Relaxed crystal structures

AgNiO2 (P21/c), relaxed in r2SCAN+U:
{"group": "P2_1/c", "cell": {"a": 6.369, "b": 2.975, "c": 5.036, "beta": 106.37}, "sites": [["Ni", "2a", 0, 0, 0], ["Ag", "2d", 0.5, 0, 0.5], ["O", "4e", 0.1617, 0.0328, 0.3831]]}

LiNiO2 (P21/c), relaxed in HSE06:
{"group": "P2_1/c", "cell": {"a": 4.918, "b": 2.912, "c": 4.854, "beta": 107.16}, "sites": [["Ni", "2a", 0, 0, 0], ["Li", "2d", 0.5, 0, 0.5], ["O", "4e", 0.7791, 0.0538, 0.2537]]}
